Relaxed structures from a DFT study of the bcc Mo(110) / bcc W(110) junction

They can include metastable forms and reference structures, such as a clean host or a free molecule. Learned potentials proposed many of the starting structures, and made any amorphous part.

The stack (Mo45W45), relaxed in r2SCAN under constraints:
90
Lattice="8.2096 0 0 2.7365 7.7401 0 0 0 34" pbc="T T F"
Mo 0.912 1.29 6.5
Mo 3.649 1.29 6.5
Mo 6.385 1.29 6.5
Mo 2.737 3.87 6.5
Mo 5.473 3.87 6.5
Mo 8.21 3.87 6.5
Mo 4.561 6.45 6.5
Mo 7.297 6.45 6.5
Mo 10.034 6.45 6.5
Mo 0 0 8.722
Mo 2.737 0 8.722
Mo 5.473 0 8.722
Mo 1.824 2.58 8.722
Mo 4.561 2.58 8.722
Mo 7.297 2.58 8.722
Mo 3.649 5.16 8.722
Mo 6.385 5.16 8.722
Mo 9.122 5.16 8.722
Mo 0.911 1.282 10.936
Mo 3.649 1.29 10.92
Mo 6.387 1.299 10.934
Mo 2.738 3.876 10.933
Mo 5.488 3.866 10.939
Mo 7.296 6.445 10.933
Mo 4.546 6.454 10.941
Mo 8.223 3.871 10.955
Mo 10.02 6.448 10.953
Mo 5.409 0.072 13.127
Mo 1.895 2.514 13.134
Mo 4.591 2.59 13.134
Mo 5.445 7.73 13.139
Mo 7.415 2.639 13.181
Mo 6.363 5.148 13.178
Mo 3.671 5.175 13.175
Mo 10.826 7.675 13.176
Mo 9.117 5.156 13.25
Mo 0.683 0.496 15.53
Mo 3.634 1.279 15.465
Mo 6.581 2.055 15.526
Mo 4.563 3.874 15.528
Mo 5.431 6.418 15.532
Mo 1.456 3.072 15.575
Mo 7.567 4.692 15.577
Mo 2.429 5.598 15.572
Mo 8.532 7.216 15.568
W 2.115 0.856 17.761
W 5.144 1.696 17.758
W 8.182 2.566 17.781
W 3.025 3.428 17.784
W 6.059 4.273 17.777
W 9.103 5.146 17.791
W 3.936 6.018 17.775
W 6.97 6.864 17.783
W 10.022 7.726 17.779
W 0.592 0.418 20.017
W 3.63 1.276 20.016
W 6.667 2.133 20.017
W 1.5 2.995 20.015
W 4.539 3.854 20.012
W 7.58 4.714 20.021
W 2.415 5.578 20.021
W 5.457 6.438 20.013
W 8.496 7.297 20.014
W 2.11 0.846 22.257
W 5.149 1.706 22.257
W 8.191 2.566 22.26
W 3.022 3.426 22.262
W 6.061 4.286 22.26
W 9.102 5.146 22.256
W 3.934 6.006 22.26
W 6.973 6.866 22.262
W 10.014 7.726 22.26
W 0.589 0.416 24.508
W 3.629 1.276 24.508
W 6.67 2.136 24.508
W 1.501 2.996 24.508
W 4.542 3.856 24.508
W 7.582 4.716 24.508
W 2.413 5.576 24.508
W 5.454 6.436 24.508
W 8.494 7.296 24.508
W 2.109 0.846 26.754
W 5.15 1.706 26.754
W 8.19 2.566 26.754
W 3.021 3.426 26.754
W 6.062 4.286 26.754
W 9.102 5.146 26.754
W 3.933 6.006 26.754
W 6.974 6.866 26.754
W 10.015 7.726 26.754

The stack (Mo45W45), relaxed in r2SCAN under constraints:
90
Lattice="8.2096 0 0 2.7365 7.7401 0 0 0 34" pbc="T T F"
Mo 0.912 1.29 6.5
Mo 3.649 1.29 6.5
Mo 6.385 1.29 6.5
Mo 2.737 3.87 6.5
Mo 5.473 3.87 6.5
Mo 8.21 3.87 6.5
Mo 4.561 6.45 6.5
Mo 7.297 6.45 6.5
Mo 10.034 6.45 6.5
Mo 0 0 8.722
Mo 2.737 0 8.722
Mo 5.473 0 8.722
Mo 1.824 2.58 8.722
Mo 4.561 2.58 8.722
Mo 7.297 2.58 8.722
Mo 3.649 5.16 8.722
Mo 6.385 5.16 8.722
Mo 9.122 5.16 8.722
Mo 0.91 1.288 10.943
Mo 3.649 1.291 10.946
Mo 6.381 1.288 10.944
Mo 2.739 3.873 10.944
Mo 5.478 3.872 10.945
Mo 8.21 3.87 10.947
Mo 7.297 6.45 10.953
Mo 10.032 6.449 10.956
Mo 4.563 6.452 10.957
Mo 1.825 2.58 13.137
Mo 8.19 0.004 13.167
Mo 4.562 2.588 13.156
Mo 7.298 2.573 13.16
Mo 3.67 5.157 13.164
Mo 6.401 5.162 13.185
Mo 9.125 5.168 13.163
Mo 5.47 7.734 13.161
Mo 8.194 7.738 13.181
Mo 3.59 1.381 15.35
Mo 6.257 1.203 15.404
Mo 0.88 1.28 15.368
Mo 8.282 3.792 15.36
Mo 2.773 3.881 15.36
Mo 5.598 3.946 15.415
Mo 4.538 6.454 15.415
Mo 10.057 6.452 15.41
Mo 7.29 6.442 15.504
W 1.796 2.559 17.692
W 3.938 0.758 17.808
W 7.041 1.769 17.778
W 4.752 3.339 17.768
W 7.834 4.344 17.819
W 2.719 5.148 17.766
W 5.718 5.968 17.82
W 8.803 6.878 17.814
W 3.591 7.703 17.772
W 2.391 0.404 20.041
W 5.442 1.264 20.04
W 8.484 2.135 20.024
W 3.301 2.974 20.02
W 6.342 3.844 20.043
W 9.394 4.705 20.043
W 4.216 5.552 20.04
W 10.305 7.296 20.037
W 7.261 6.425 20.051
W 3.917 0.835 22.27
W 6.959 1.697 22.274
W 1.788 2.554 22.274
W 4.826 3.412 22.275
W 7.868 4.274 22.271
W 2.697 5.132 22.269
W 5.738 5.993 22.278
W 8.783 6.856 22.278
W 3.614 7.717 22.27
W 2.396 0.405 24.522
W 5.436 1.265 24.522
W 8.477 2.125 24.522
W 3.308 2.985 24.522
W 6.349 3.845 24.522
W 9.389 4.705 24.522
W 4.22 5.565 24.522
W 7.261 6.425 24.522
W 10.301 7.285 24.522
W 3.916 0.835 26.768
W 6.957 1.695 26.768
W 1.788 2.555 26.768
W 4.828 3.415 26.768
W 7.869 4.275 26.768
W 2.7 5.135 26.768
W 5.741 5.995 26.768
W 8.781 6.855 26.768
W 3.612 7.715 26.768

The stack (Mo45W45), relaxed in r2SCAN under constraints:
90
Lattice="8.2096 0 0 2.7365 7.7401 0 0 0 34" pbc="T T F"
Mo 0.912 1.29 6.5
Mo 3.649 1.29 6.5
Mo 6.385 1.29 6.5
Mo 2.737 3.87 6.5
Mo 5.473 3.87 6.5
Mo 8.21 3.87 6.5
Mo 4.561 6.45 6.5
Mo 7.297 6.45 6.5
Mo 10.034 6.45 6.5
Mo 0 0 8.722
Mo 2.737 0 8.722
Mo 5.473 0 8.722
Mo 1.824 2.58 8.722
Mo 4.561 2.58 8.722
Mo 7.297 2.58 8.722
Mo 3.649 5.16 8.722
Mo 6.385 5.16 8.722
Mo 9.122 5.16 8.722
Mo 7.297 6.446 10.943
Mo 10.034 6.45 10.941
Mo 4.561 6.454 10.944
Mo 0.915 1.292 10.952
Mo 3.653 1.289 10.95
Mo 6.383 1.29 10.953
Mo 2.739 3.87 10.954
Mo 5.469 3.871 10.951
Mo 8.207 3.868 10.953
Mo 0.004 0.001 13.149
Mo 2.748 0.004 13.161
Mo 1.839 2.573 13.16
Mo 4.562 2.58 13.199
Mo 7.286 2.588 13.161
Mo 3.646 5.161 13.163
Mo 6.373 5.157 13.163
Mo 9.116 5.16 13.152
Mo 8.212 7.738 13.164
Mo 4.575 6.572 15.346
Mo 0.931 1.301 15.36
Mo 6.457 1.265 15.41
Mo 2.673 3.892 15.414
Mo 8.197 3.861 15.364
Mo 7.266 6.328 15.351
Mo 10.03 6.449 15.38
Mo 3.75 1.317 15.472
Mo 5.381 3.843 15.479
W 7.83 0.007 17.727
W 9.559 5.136 17.736
W 2.574 0.811 17.78
W 5.646 1.768 17.83
W 8.694 2.573 17.754
W 3.526 3.376 17.83
W 6.6 4.326 17.784
W 4.375 5.906 17.799
W 7.549 6.976 17.802
W 1.085 0.411 20.021
W 7.179 2.148 20.049
W 1.999 2.994 20.049
W 8.093 4.732 20.022
W 2.912 5.576 20.03
W 5.958 6.441 20.029
W 9.004 7.308 20.03
W 4.125 1.283 20.053
W 5.053 3.86 20.053
W 2.613 0.848 22.277
W 5.655 1.711 22.274
W 8.694 2.571 22.269
W 3.524 3.432 22.275
W 6.566 4.295 22.277
W 9.605 5.154 22.272
W 4.437 6.012 22.27
W 7.479 6.872 22.27
W 10.52 7.729 22.272
W 1.093 0.422 24.521
W 4.133 1.282 24.521
W 7.174 2.142 24.521
W 2.005 3.002 24.521
W 5.046 3.862 24.521
W 8.086 4.722 24.521
W 2.917 5.582 24.521
W 5.958 6.442 24.521
W 8.998 7.302 24.521
W 2.613 0.852 26.767
W 5.654 1.712 26.767
W 8.694 2.572 26.767
W 3.525 3.432 26.767
W 6.566 4.292 26.767
W 9.606 5.152 26.767
W 4.437 6.012 26.767
W 7.478 6.872 26.767
W 10.519 7.732 26.767

The stack (Mo45W45), relaxed in r2SCAN under constraints:
90
Lattice="8.2096 0 0 2.7365 7.7401 0 0 0 34" pbc="T T F"
Mo 0.912 1.29 6.5
Mo 3.649 1.29 6.5
Mo 6.385 1.29 6.5
Mo 2.737 3.87 6.5
Mo 5.473 3.87 6.5
Mo 8.21 3.87 6.5
Mo 4.561 6.45 6.5
Mo 7.297 6.45 6.5
Mo 10.034 6.45 6.5
Mo 0 0 8.722
Mo 2.737 0 8.722
Mo 5.473 0 8.722
Mo 1.824 2.58 8.722
Mo 4.561 2.58 8.722
Mo 7.297 2.58 8.722
Mo 3.649 5.16 8.722
Mo 6.385 5.16 8.722
Mo 9.122 5.16 8.722
Mo 0.912 1.291 10.948
Mo 6.385 1.292 10.946
Mo 2.737 3.868 10.946
Mo 8.21 3.869 10.948
Mo 4.56 6.449 10.947
Mo 7.299 6.451 10.947
Mo 3.649 1.291 10.951
Mo 5.473 3.869 10.951
Mo 10.034 6.45 10.952
Mo 0.004 0.003 13.168
Mo 2.741 0.002 13.169
Mo 5.472 0 13.174
Mo 1.829 2.583 13.182
Mo 4.561 2.58 13.176
Mo 7.293 2.577 13.181
Mo 3.65 5.16 13.174
Mo 6.382 5.158 13.169
Mo 9.118 5.158 13.167
Mo 0.931 1.286 15.392
Mo 3.665 1.297 15.409
Mo 6.39 1.297 15.389
Mo 2.732 3.864 15.389
Mo 5.457 3.863 15.407
Mo 8.192 3.874 15.393
Mo 7.295 6.442 15.387
Mo 4.564 6.459 15.385
Mo 10.034 6.45 15.364
W 0.043 0.014 17.598
W 2.85 0.062 17.649
W 1.807 2.581 17.649
W 7.314 2.581 17.646
W 6.272 5.094 17.644
W 9.081 5.146 17.602
W 3.589 5.228 17.589
W 8.274 7.676 17.594
W 4.558 2.578 17.738
W 10.023 6.443 19.941
W 8.209 1.297 20.021
W 9.092 3.846 20.023
W 7.072 5.664 20.028
W 4.76 7.219 20.024
W 5.119 0.496 20.077
W 3.003 2.11 20.073
W 6.09 3.031 20.069
W 3.969 4.644 20.072
W 6.681 0.855 22.288
W 1.502 1.697 22.285
W 4.547 2.572 22.304
W 7.59 3.446 22.284
W 2.412 4.288 22.287
W 5.466 5.153 22.287
W 8.51 6.024 22.271
W 3.319 6.859 22.269
W 6.363 7.729 22.289
W 5.154 0.422 24.526
W 8.195 1.282 24.526
W 3.026 2.142 24.526
W 6.067 3.002 24.526
W 9.107 3.862 24.526
W 3.938 4.722 24.526
W 6.979 5.582 24.526
W 10.019 6.442 24.526
W 4.85 7.302 24.526
W 6.675 0.852 26.772
W 1.506 1.712 26.772
W 4.546 2.572 26.772
W 7.587 3.432 26.772
W 2.418 4.292 26.772
W 5.458 5.152 26.772
W 8.499 6.012 26.772
W 3.33 6.872 26.772
W 6.371 7.732 26.772

One of the parted halves (Mo45), relaxed in r2SCAN with the first 18 atoms held:
45
Lattice="8.2096 0 0 2.7365 7.7401 0 0 0 34" pbc="T T F"
Mo 0.912 1.29 6.5
Mo 3.649 1.29 6.5
Mo 6.385 1.29 6.5
Mo 2.737 3.87 6.5
Mo 5.473 3.87 6.5
Mo 8.21 3.87 6.5
Mo 4.561 6.45 6.5
Mo 7.297 6.45 6.5
Mo 10.034 6.45 6.5
Mo 0 0 8.722
Mo 2.737 0 8.722
Mo 5.473 0 8.722
Mo 1.824 2.58 8.722
Mo 4.561 2.58 8.722
Mo 7.297 2.58 8.722
Mo 3.649 5.16 8.722
Mo 6.385 5.16 8.722
Mo 9.122 5.16 8.722
Mo 0.912 1.29 10.947
Mo 3.648 1.29 10.947
Mo 6.385 1.29 10.947
Mo 2.736 3.87 10.947
Mo 5.473 3.87 10.947
Mo 8.209 3.87 10.947
Mo 7.297 6.45 10.947
Mo 10.034 6.45 10.947
Mo 4.561 6.45 10.947
Mo 0 0 13.184
Mo 2.736 0 13.184
Mo 5.473 0 13.184
Mo 1.824 2.58 13.184
Mo 4.561 2.58 13.184
Mo 7.297 2.58 13.184
Mo 3.649 5.16 13.184
Mo 6.385 5.16 13.184
Mo 9.122 5.161 13.184
Mo 0.912 1.29 15.292
Mo 3.649 1.29 15.292
Mo 6.385 1.291 15.292
Mo 2.736 3.87 15.292
Mo 5.473 3.87 15.292
Mo 8.209 3.87 15.292
Mo 4.56 6.45 15.292
Mo 7.298 6.45 15.292
Mo 10.034 6.45 15.292

One of the parted halves (W45), relaxed in r2SCAN with the first 18 atoms held:
45
Lattice="8.2096 0 0 2.7365 7.7401 0 0 0 34" pbc="T T F"
W 0.589 0.416 24.508
W 3.629 1.276 24.508
W 6.67 2.136 24.508
W 1.501 2.996 24.508
W 4.542 3.856 24.508
W 7.582 4.716 24.508
W 2.413 5.576 24.508
W 5.454 6.436 24.508
W 8.494 7.296 24.508
W 2.109 0.846 26.754
W 5.15 1.706 26.754
W 8.19 2.566 26.754
W 3.021 3.426 26.754
W 6.062 4.286 26.754
W 9.102 5.146 26.754
W 3.933 6.006 26.754
W 6.974 6.866 26.754
W 10.015 7.726 26.754
W 2.107 0.846 17.839
W 5.146 1.705 17.839
W 8.188 2.566 17.839
W 3.019 3.426 17.839
W 6.059 4.285 17.839
W 9.101 5.146 17.839
W 3.931 6.006 17.839
W 6.971 6.865 17.839
W 10.012 7.726 17.839
W 0.587 0.416 20.011
W 3.628 1.276 20.011
W 6.668 2.136 20.011
W 1.499 2.996 20.011
W 4.54 3.856 20.011
W 7.581 4.716 20.011
W 2.412 5.576 20.011
W 5.452 6.436 20.011
W 8.493 7.296 20.011
W 2.108 0.846 22.261
W 5.149 1.706 22.261
W 8.189 2.566 22.261
W 3.02 3.426 22.261
W 6.061 4.286 22.261
W 9.101 5.146 22.261
W 3.932 6.006 22.261
W 6.973 6.866 22.261
W 10.013 7.726 22.261
